Relaxed surfaces of PbIn7Y8O24 (P-1)

Miller indices refer to the conventional cell with roughly a = 11.6 Å, b = 8.2 Å, c = 11.0 Å, alpha = 90.0°, beta = 90.0°, gamma = 90.0°. A slab's termination, or an adsorbate's site, needn't be the most stable one. Unless it was free, the lattice is the bulk crystal's, which may come from another functional.

A (-111) slab (28 In, 96 O, 4 Pb and 32 Y atoms), relaxed in r2SCAN with the first 63 atoms held:
160
Lattice="13.8082 0 0 -4.7338 13.3154 0 0 0 26.5474" pbc="T T F"
O 7.542 6.578 11.194
O 10.559 7.117 11.183
O -0.893 2.615 11.748
Y 10.085 4.957 11.669
Y -1.45 8.298 11.693
O 3.903 9.314 11.725
In 4.389 1.379 11.766
Y 0.718 11.721 11.826
In 11.178 1.309 11.853
Y 7.798 1.799 11.876
In -0.286 4.752 11.877
In 6.618 4.752 11.877
Y 5.437 7.706 11.878
In 2.057 8.196 11.901
Y 7.783 11.099 11.929
In -2.653 11.41 11.877
In 4.251 11.41 11.877
O 9.332 0.191 12.029
O 0.32 6.89 12.007
In 8.846 8.126 11.988
Y 0.877 1.206 12.062
Y 3.15 4.548 12.085
O 2.676 2.388 12.572
O 5.694 2.927 12.56
O 3.369 6.705 12.791
O 6.986 9.064 12.774
O 9.736 9.963 12.774
O -0.887 10.443 12.752
O 7.161 12.952 12.934
O 8.388 4.189 12.966
O 11.739 4.969 13.133
O 2.467 11.641 13.155
O -2.943 12.871 13.392
O 1.104 4.674 13.534
O 4.876 0.237 13.586
O 6.065 6.156 13.573
O 10.644 2.08 13.934
O 9.337 7.211 13.871
O 1.477 8.746 13.936
O 5.078 11.032 13.897
O -1.454 7.895 13.969
O 7.733 1.383 14.079
O 0.284 1.991 14.232
O 3.824 4.245 14.409
Y 0.627 6.656 14.457
Y 5.217 13.2 14.454
Y 12.381 3.293 14.571
In 2.023 3.061 14.712
Pb 4.221 6.337 14.748
In 11.125 6.337 14.748
In -0.432 9.636 14.694
Y 3.071 10.087 14.744
In 1.854 12.994 14.748
Pb 8.758 12.994 14.748
Y 5.371 2.586 14.752
In 8.873 3.037 14.803
In 6.418 9.612 14.785
Y 9.869 9.38 14.926
Y 7.814 6.017 15.04
Y -1.509 12.789 15.043
O 4.617 8.428 15.088
O 8.157 10.682 15.265
O 0.709 11.29 15.418
O 10.829 3.098 7.936
O 5.351 1.274 8.047
O 1.474 8.602 8.066
O 3.508 4.586 8.241
O 6.284 5.415 8.239
O 9.73 7.846 8.239
O 4.834 10.622 8.182
O 0.3 4.423 8.293
Pb -0.361 9.723 8.388
O 8.019 11.26 8.366
O -3.06 12.212 8.385
O 8.537 0.968 8.699
Y 5.341 3.319 8.758
Y 9.923 10.016 8.833
Y 3.48 0.035 8.916
O 0.384 11.871 8.942
Pb 9.104 3.058 8.991
In 4.511 6.277 9.002
Y 7.803 6.773 9.025
In 1.942 13.304 9.027
In 1.97 3.396 9.054
Y 0.964 6.484 9.078
In 6.549 9.909 9.073
Y 5.231 12.642 9.073
In 8.93 13.053 9.104
Y 12.575 3.017 9.234
In 11.085 6.529 9.152
Y 3.013 9.606 9.273
O 9.342 5.215 9.407
O -0.914 7.514 9.409
O 0.765 1.676 9.513
O 5.771 7.986 9.508
O 11.776 0.703 9.645
O 3.661 2.303 9.894
O 2.914 7.329 9.903
O 3.221 11.801 9.961
O 7.217 3.253 10.092
O 8.296 9.313 10.239
O 12.003 4.872 10.287
O -2.372 9.923 10.37
O 1.512 4.714 10.673
O 1.141 9.709 10.747
O 6.025 11.269 10.673
O 4.884 5.278 10.866
O 6.207 0.496 11.05
O 9.863 2.762 10.992
O -1.279 12.903 11.046
O 9.379 12.437 11.088
O 7.016 3.891 15.532
O 9.918 4.751 15.48
O -2.185 10.58 15.477
O 3.341 1.669 15.586
O -0.917 5.397 15.551
O 3.563 12.325 15.781
O 2.384 6.343 15.866
O 7.373 8.054 15.897
O 6.652 12.924 16.015
O 0.108 8.249 16.282
O 5.994 1.132 16.443
O 10.549 7.716 16.483
O 5.252 5.919 16.644
O -3.422 12.837 16.598
O 9.522 2.169 16.683
O 12.475 2.712 16.936
O 1.397 3.655 16.853
O 2.628 9.772 17.07
O 5.674 10.324 17.241
O 8.223 5.81 17.363
In 1.888 7.815 17.418
Y 7.663 11.382 17.43
O -0.848 12.557 17.379
In 11.187 1.044 17.525
In -0.438 4.648 17.464
Y 0.737 1.363 17.642
In 4.086 1.376 17.623
In 6.53 4.404 17.569
Y 3.138 4.996 17.615
In 8.679 7.954 17.647
Y 5.401 8.057 17.566
In -2.546 11.123 17.568
Y 0.713 11.076 17.644
Y 9.785 4.316 17.662
O 9.43 10.05 17.691
In 4.029 11.512 17.702
Y 7.807 1.146 17.845
O 4.671 3.458 17.793
Y -1.391 7.642 17.782
O 11.57 5.458 18.245
O 0.514 6.392 18.242
O 12.858 0.058 18.337
O 9.616 0.003 18.44
O 3.533 7.039 18.405
O -1.118 9.783 18.354
O 2.252 12.359 18.448
O 7.888 3.221 18.573
O 2.436 1.567 18.774
O 7.06 8.172 18.812

A (-111) slab (28 In, 96 O, 4 Pb and 32 Y atoms), relaxed in r2SCAN with the first 66 atoms held:
160
Lattice="13.8082 0 0 -4.7338 13.3154 0 0 0 26.6421" pbc="T T F"
Y 1.071 1.788 11.528
Y 3.344 5.13 11.551
O 8.697 6.146 11.583
In 4.449 11.526 11.624
O -0.834 12.762 11.606
In 4.507 1.584 11.735
In 11.411 1.584 11.735
Y 10.231 4.538 11.736
In 2.14 8.242 11.735
In 9.044 8.242 11.735
Y 5.512 8.553 11.684
In -2.57 11.457 11.711
Y 7.858 11.946 11.735
In -0.168 4.958 11.846
In 6.851 5.027 11.759
Y -1.231 7.931 11.787
Y 7.944 1.38 11.943
O 5.114 3.722 11.865
O 9.392 10.338 11.888
Y 0.937 11.354 11.92
O 2.736 12.535 12.43
O 5.753 13.074 12.419
O 8.162 3.537 12.649
O -2.028 5.896 12.632
O 0.722 6.795 12.633
O 3.906 7.275 12.61
O 13.181 1.021 12.824
O -1.853 9.783 12.792
O 2.725 1.8 12.991
O 7.261 8.472 13.014
O 1.85 9.702 13.25
O 5.898 1.506 13.392
O 10.859 2.988 13.431
O 4.936 10.384 13.444
O 0.322 4.043 13.729
O 3.34 4.727 13.827
O 6.271 5.577 13.794
O 9.871 7.864 13.755
O -3.104 12.227 13.793
O 7.793 11.53 13.937
O 0.344 12.138 14.09
O 8.618 1.077 14.267
Y 5.421 3.488 14.315
Y 10.01 10.031 14.312
Y 3.367 0.124 14.429
In 2.11 3.168 14.606
Pb 9.014 3.168 14.606
In 11.212 6.444 14.643
In 4.362 6.468 14.552
Y 7.864 6.919 14.603
Pb -0.257 9.826 14.606
In 6.648 9.826 14.606
Y 5.431 12.733 14.61
In 2.083 13.208 14.57
In 8.933 13.184 14.661
Y 0.854 6.212 14.784
Y 12.608 2.849 14.898
O 9.411 5.26 14.946
Y 3.285 9.621 14.901
O -0.857 7.514 15.123
O 5.502 8.122 15.276
O 11.758 0.759 15.419
O 0.881 1.61 15.386
O 2.591 7.425 15.42
O 3.898 2.294 15.484
O 3.424 11.788 15.458
O -2.704 13.02 7.715
O 5.404 11.337 7.941
O 0.695 4.773 8.044
O 9.754 7.494 7.971
O 5.144 1.069 8.105
O 8.381 1.29 8.095
O 11.031 2.366 8.088
O -0.91 8.096 8.155
O 1.804 9.014 8.226
Pb 9.073 13.273 8.204
Y 10.288 0.119 8.632
Y 0.926 6.874 8.647
O 8.6 10.954 8.553
Pb 4.543 6.69 8.68
In 9.199 3.086 8.8
Y 3.523 10.281 8.841
In 6.837 0.134 8.887
Y -1.166 3.53 8.884
In -2.351 6.766 8.895
Y 10.102 9.543 8.92
In 6.774 10.106 8.944
In 2.048 3.465 9.005
In -0.008 9.873 8.956
Y 5.479 2.953 9.098
O 7.426 4.252 9.132
Y -1.26 13.103 9.141
O 3.879 4.419 9.195
O 5.119 8.787 9.179
O 0.453 2.156 9.274
Y 8.318 6.401 9.26
O 10.294 5.01 9.405
O 0.969 11.727 9.444
O -1.868 10.752 9.577
O 8.045 8.505 9.838
O 3.801 12.463 9.785
O 3.257 1.881 10.043
O -0.668 6.193 10.104
O 2.638 6.811 10.104
O 11.834 0.179 10.156
O 6.322 1.479 10.531
O 5.916 6.444 10.504
O 10.818 8.047 10.519
O 9.611 2.336 10.762
O -3.715 12.973 10.751
O 0.385 9.21 10.947
O 12.317 3.455 11.038
O 3.397 9.799 10.976
O 6.287 10.598 10.964
O 1.56 4.025 11.079
O 8.311 9.008 15.546
O 7.188 3.156 15.718
O -1.417 4.977 15.674
O -2.034 9.966 15.704
O 1.272 9.895 16.042
O 4.95 5.011 16.093
O 9.459 11.665 16.128
O 10.409 2.989 16.283
O 1.626 4.62 16.353
O 6.035 11.277 16.384
O 6.16 0.466 16.642
O 10.374 7.097 16.619
O -1.18 12.854 16.682
O 7.357 6.66 16.967
In 6.73 4.69 17.242
O 3.774 9.384 17.248
In 4.312 1.432 17.34
Y 10.281 4.975 17.297
In 11.208 1.376 17.38
O -0.779 2.819 17.434
O 9.312 0.488 17.538
In -0.27 4.899 17.509
In 2.335 7.847 17.5
Y -1.568 8.127 17.531
Y 5.57 8.09 17.519
In 8.82 8.292 17.461
In -2.485 11.237 17.52
Y 0.815 11.545 17.457
In 4.199 11.638 17.472
Y 7.644 1.851 17.597
Y 3.483 4.436 17.607
O 0.498 7.002 17.617
Y 0.782 1.17 17.77
Y 8.149 11.437 17.834
O 5.518 3.077 18.08
O 8.44 3.916 18.125
O -0.726 10.183 18.14
O 2.628 2.373 18.17
O 3.883 6.584 18.198
O 10.375 9.405 18.169
O 12.496 0.173 18.316
O 7.196 9.318 18.314
O -1.873 5.812 18.426
O 2.539 11.791 18.596
O -3.677 12.502 18.593

A (11-1) slab (28 In, 96 O, 4 Pb and 32 Y atoms), relaxed in r2SCAN with the first 63 atoms held:
160
Lattice="13.7786 0 0 -4.8752 13.4304 0 0 0 26.4007" pbc="T T F"
O 5.231 1.008 11.002
Y 5.706 3.248 11.496
Y -1.491 13.269 11.524
Y 8.055 6.549 11.63
Y -3.471 9.905 11.634
O 7.232 12.249 11.605
In 0.047 0.097 11.735
O 1.76 1.371 11.72
In 2.337 3.452 11.738
Pb 9.226 3.452 11.738
In 4.627 6.808 11.74
In -2.311 6.9 11.709
Pb -0.101 10.168 11.738
In 6.788 10.168 11.738
In 6.984 0.005 11.766
Y 10.397 0.355 11.845
O 2.913 5.534 11.755
Y 3.269 10.43 11.841
O 6.345 8.086 11.87
Y -1.033 3.656 11.98
Y 1.289 7.067 11.951
O 10.043 5.609 12.547
O -0.557 5.897 12.473
O 12.439 1.508 12.58
O 1.265 11.603 12.585
O -1.824 11.099 12.663
O 4.002 12.406 12.669
O 3.477 8.385 12.803
O 4.099 3.212 12.995
O 7.205 3.671 13.046
O 8.575 9.924 13.004
O -2.832 8.224 13.385
O 0.397 8.771 13.355
O 9.768 1.792 13.539
O 1.101 3.668 13.474
O 3.527 0.302 13.698
O 6.487 0.837 13.68
O 5.912 10.408 13.713
O -4.207 12.867 13.732
O 5.083 6.099 13.813
O 7.899 6.854 13.889
O 11.965 3.98 14.239
O 1.733 6.468 14.321
Y 5.87 8.223 14.291
Y 1.458 1.56 14.399
Y 3.304 4.871 14.38
In -0.04 5.228 14.533
Y 7.951 11.566 14.488
In 4.724 1.821 14.59
In 11.613 1.821 14.59
In 6.854 5.078 14.588
In 2.286 8.536 14.59
In 9.176 8.536 14.59
In 4.613 11.844 14.648
In -2.282 11.994 14.592
Y 10.4 5.507 14.692
Y 7.99 2.082 14.782
Y 1.269 12.201 14.8
Y -1.297 8.85 14.889
O 2.84 10.604 14.859
O 6.386 13.092 14.941
O -3.326 10.219 15.291
O -0.511 10.974 15.367
O -4.389 12.18 7.811
O 5.029 5.168 7.855
O 10.474 7.123 7.924
O 12.349 3.82 7.968
O 6.054 10.862 7.996
O 6.28 0.23 8.099
O 9.691 2.791 8.139
O 1.726 3.921 8.079
O 0.32 9.346 8.19
O 3.014 10.271 8.172
Y 1.142 11.489 8.627
Y 10.508 4.986 8.665
O 7.25 7.37 8.682
Y 8.136 1.506 8.827
Y -1.48 8.218 8.783
In 11.533 2.039 8.851
In 0.048 4.938 8.894
In 6.742 5.221 8.876
In 9.096 8.363 8.877
In 2.133 8.483 8.913
In -2.72 11.852 8.875
O 3.011 0.474 8.999
In 4.875 1.536 8.969
Y 3.324 5.182 9.013
Y 5.765 8.877 8.966
In 4.42 11.667 8.963
Y 7.689 12.032 8.998
Y 1.396 2.022 9.107
O -2.993 9.773 9.094
O 10.366 0.08 9.339
O 6.523 2.94 9.29
O 1.311 6.577 9.422
O 13.216 0.926 9.515
O 3.988 7.534 9.598
O 8.611 5.165 9.828
O -1.6 6.104 9.761
O 7.867 9.912 9.855
O 3.639 3.146 10.002
O -0.603 11.59 10.064
O 2.647 12.041 10.166
O 11.238 3.315 10.505
O 0.59 3.634 10.525
O 5.003 10.321 10.566
O -3.553 12.101 10.815
O 5.97 5.401 10.914
O 9.641 7.855 10.887
O 1.627 9.178 10.876
O 8.423 1.285 10.955
O -1.356 8.655 10.973
O 2.989 2.803 15.442
O 5.834 3.397 15.432
O 8.728 4.251 15.365
O -1.286 6.679 15.403
O -0.333 1.857 15.594
O 3.348 13.279 15.583
O 4.16 8.346 15.747
O 7.427 8.903 15.695
O 2.127 0.019 16.143
O 9.83 7.117 16.236
O 5.383 0.388 16.31
O 1.058 8.789 16.361
O 10.553 2.117 16.503
O 0.688 4.634 16.546
O 6.258 5.97 16.559
O 8.285 11.625 16.809
O 3.33 5.431 16.905
O 5.247 11.053 16.867
O 7.625 2.256 17.206
O -1.777 8.984 17.209
Y 3.264 10.057 17.154
Y -0.944 3.047 17.287
O 11.206 4.727 17.342
Y 1.257 6.774 17.329
Y 5.79 13.422 17.276
In 2.469 3.497 17.358
In 9.369 3.66 17.36
In -2.034 6.795 17.419
Pb 4.622 7.088 17.426
In 7.026 10.019 17.442
In -0.149 10.389 17.404
In 7.33 0.144 17.491
Y 6.088 3.735 17.54
Y -3.455 10.463 17.479
O 1.655 11.491 17.49
Y 3.645 0.384 17.573
Y 8.053 7.037 17.594
O 4.243 2.581 18.122
O 1.044 2.306 18.231
O -1.566 11.71 18.197
Pb 0.407 0.168 18.328
O 12.294 1.042 18.313
O 8.02 4.923 18.313
O 2.976 8.074 18.268
O 6.187 8.201 18.281
O 8.808 9.115 18.256
O 4.126 13.289 18.542
O -0.366 6.724 18.552

A (1-11) slab (28 In, 96 O, 4 Pb and 32 Y atoms), relaxed in r2SCAN with the first 61 atoms held:
160
Lattice="13.7786 0 0 4.6735 13.3367 0 0 0 26.7836" pbc="T T F"
O 11.247 5.436 11.472
O 12.056 1.274 11.644
Y 10.4 10.259 11.734
Y 3.37 0.225 11.791
Y 1.369 3.673 11.808
In 11.598 3.388 11.877
Y 12.746 6.981 11.913
In 13.738 9.979 11.89
Pb 0 0 11.962
In 6.889 0 11.962
In 4.714 3.358 12.035
Y 5.706 6.356 12.012
In 2.337 6.668 11.962
Pb 9.226 6.668 11.962
In 6.854 9.949 12.047
Y 17.083 9.664 12.117
Y 15.082 13.112 12.133
Y 8.052 3.077 12.191
O 6.396 12.063 12.28
O 7.205 7.901 12.453
O 14.879 8.266 12.677
O 8.676 0.958 12.826
O 6.012 1.815 12.78
O 4.099 7.62 12.819
O 11.965 9.082 12.806
O 17.086 11.868 12.752
O 2.94 2.897 13.205
O 13.369 3.523 13.152
O 8.78 10.233 13.239
O 8.409 4.859 13.388
O 14.349 11.381 13.395
O 5.231 4.774 13.673
O 15.539 5.576 13.734
O 10.554 3.067 13.758
O 11.119 12.373 13.812
O 0.498 0.661 13.995
O 5.921 9.814 13.997
O 8.251 13.325 14.039
O 12.439 6.383 14.062
O 9.768 7.35 14.315
O 11.047 0.403 14.478
O 16.74 9.552 14.464
Y 12.582 2.014 14.721
Y 10.397 5.157 14.667
Y 7.99 8.563 14.71
In 16.242 11.621 14.743
Y 6.063 11.914 14.726
In 2.387 1.596 14.835
In 9.276 1.596 14.835
In 13.825 4.929 14.832
In 4.724 8.264 14.835
In 11.613 8.264 14.835
In 9.401 11.599 14.838
Y 5.971 1.178 14.949
Y 3.385 4.615 14.944
In 6.984 4.907 14.927
Y 15.236 7.965 14.959
Y 12.83 11.372 15.002
O 7.506 2.789 15.192
O 6.487 6.976 15.206
O 13.458 9.179 15.355
O 9.87 8.526 7.735
O 14.265 1.479 8.081
O 10.648 13.177 8.197
O 10.844 2.839 8.278
O 15.374 6.51 8.324
O 6.361 9.399 8.273
O 14.238 10.787 8.343
O 7.636 3.068 8.37
O 5.007 4.047 8.406
O 17.015 9.861 8.371
O 12.118 6.3 8.779
Y 5.838 1.906 8.9
In 6.823 4.916 9.047
Y 8.284 8.337 8.989
In 11.461 8.442 8.99
Y 15.13 8.678 8.954
In 13.93 5.224 9.126
Y 3.444 5.367 9.131
In 16.05 11.601 9.124
Y 12.627 12.087 9.07
Y 12.488 1.604 9.154
In 2.144 1.731 9.175
In 9.202 1.948 9.169
Y 10.565 4.854 9.245
O 8.576 6.02 9.169
In 4.692 8.562 9.187
In 9.361 11.878 9.164
Y 6.008 11.327 9.263
O 7.507 12.974 9.299
O 11.056 10.599 9.402
O 1.891 3.826 9.473
O 10.277 0.09 9.603
O 5.514 6.662 9.678
O 17.894 12.608 9.81
O 12.86 3.579 10.066
O 7.509 1.043 10.173
O 13.235 8.543 10.208
O 8.026 10.39 10.19
O 2.966 7.879 10.306
O 4.103 1.942 10.412
O 10.069 8.363 10.64
O 9.7 3.26 10.792
O 5.121 9.921 10.832
O 15.514 10.507 10.849
O 6.48 4.273 11.108
O 1.396 1.43 11.201
O 14.39 5.74 11.159
O 12.741 11.732 11.221
O 9.796 12.435 11.214
O 3.584 5.054 11.326
O 1.156 3.194 15.526
O 10.511 9.958 15.53
O 4.221 2.467 15.635
O 3.491 6.765 15.627
O 8.069 0.172 15.82
O 12.103 4.078 15.767
O 7.664 10.959 15.892
O 4.244 11.696 15.934
O 8.835 5.023 16.148
O 14.948 11.526 16.38
O 1.796 0.358 16.478
O 14.457 6.285 16.49
O 9.923 13.039 16.554
O 11.034 7.292 16.738
O 5.852 4.558 16.791
O 9.976 2.255 17.087
O 5.343 8.998 17.073
O 12.909 1.554 17.168
O 2.896 4.381 17.317
O 8.244 8.189 17.278
O 15.805 8.61 17.341
O 12.107 11.099 17.421
Y 8.003 3.475 17.531
Y 17.241 10.18 17.459
In 2.647 6.571 17.586
Y 6.074 6.689 17.618
In 4.726 13.01 17.591
Y 15.133 13.333 17.62
Y 1.216 2.902 17.669
Pb 4.589 3.034 17.679
In 11.695 3.388 17.718
In 9.347 6.372 17.712
Y 10.598 9.533 17.682
In 7.146 9.981 17.733
In 11.783 13.175 17.726
Y 8.094 12.867 17.839
Y 12.689 6.438 17.936
O 6.419 1.948 17.991
O 13.511 4.201 18.443
Pb 13.896 10.086 18.411
O 6.202 11.767 18.42
O 3.158 1.737 18.52
O 10.892 5.168 18.475
O 8.95 10.846 18.455
O 16.832 12.129 18.462
O 7.702 5.446 18.579
O 4.309 6.627 18.71
O 12.411 8.471 18.713
O 13.473 13.273 18.834

A (100) slab (14 In, 48 O, 2 Pb and 16 Y atoms), relaxed in r2SCAN with the first 33 atoms held:
80
Lattice="8.1233 0 0 -0.0252 11.1476 0 0 0 26.5645" pbc="T T F"
O 0.101 6.438 11.23
O 1.802 9.132 11.443
O 1.961 3.526 11.452
Y 5.823 10.983 11.5
Y 6.035 5.572 11.591
In 7.997 2.662 11.782
In 3.993 2.818 11.87
In 3.821 8.304 11.885
In 7.955 8.395 11.935
Y 2.076 0.085 12.2
Y 1.859 5.603 12.206
O 6.003 1.923 12.284
O 5.795 7.625 12.38
O 4.216 10.209 12.857
O 7.407 4.382 12.977
O 4.581 4.514 13.044
O 7.14 10.03 13.118
O 0.6 1.569 13.517
O 3.137 7.196 13.596
O 3.431 1.805 13.766
O 0.17 7.505 13.916
Y 5.948 2.935 14.365
O 1.875 4.82 14.368
O 1.828 10.292 14.376
Y 6.014 8.372 14.506
In 3.913 5.548 14.785
In 7.974 5.548 14.785
In 3.9 11.122 14.785
Pb 7.962 11.122 14.785
Y 1.812 2.725 15.065
O 5.997 0.805 15.195
O 5.95 6.277 15.203
Y 1.878 8.162 15.206
O 8.1 1.892 8.09
O 3.814 7.56 8.127
Pb 7.896 5.576 8.243
O 3.671 2.09 8.322
O 0.02 7.744 8.301
O 1.962 4.924 8.576
O 1.884 10.373 8.591
Y 6 2.652 8.824
Y 5.901 8.316 8.873
In 0.001 0.025 9.035
In 3.748 0.157 9.045
In 3.855 5.655 9.065
O 5.948 0.528 9.246
Y 1.692 2.851 9.156
Y 2.004 8.277 9.183
O 5.888 6.302 9.465
O 7.502 3.724 10.037
O 4.406 9.478 10.089
O 4.71 4.006 10.198
O 7.231 9.572 10.266
O 0.682 1.009 10.758
O 3.13 6.667 10.773
O 3.651 0.947 10.987
O 7.684 3.584 15.591
O 4.262 9.208 15.615
O 4.665 3.903 15.944
O 7.215 9.507 16.042
O 3.206 1.137 16.536
O 0.545 6.74 16.597
O 0.384 1.021 16.691
O 3.381 6.625 16.675
O 1.847 3.342 17.322
O 1.909 8.933 17.408
Y 5.715 5.533 17.504
In 4.014 2.804 17.603
In 7.803 2.91 17.554
In 4.072 8.491 17.569
Y 6.146 11.112 17.57
In 7.881 8.393 17.723
Y 1.869 5.401 17.878
Y 1.915 11 17.911
O 5.953 2.049 18.099
O 5.933 7.627 18.085
O 7.699 4.815 18.348
O 4.171 10.397 18.389
O 3.957 4.666 18.586
O 7.92 10.272 18.658
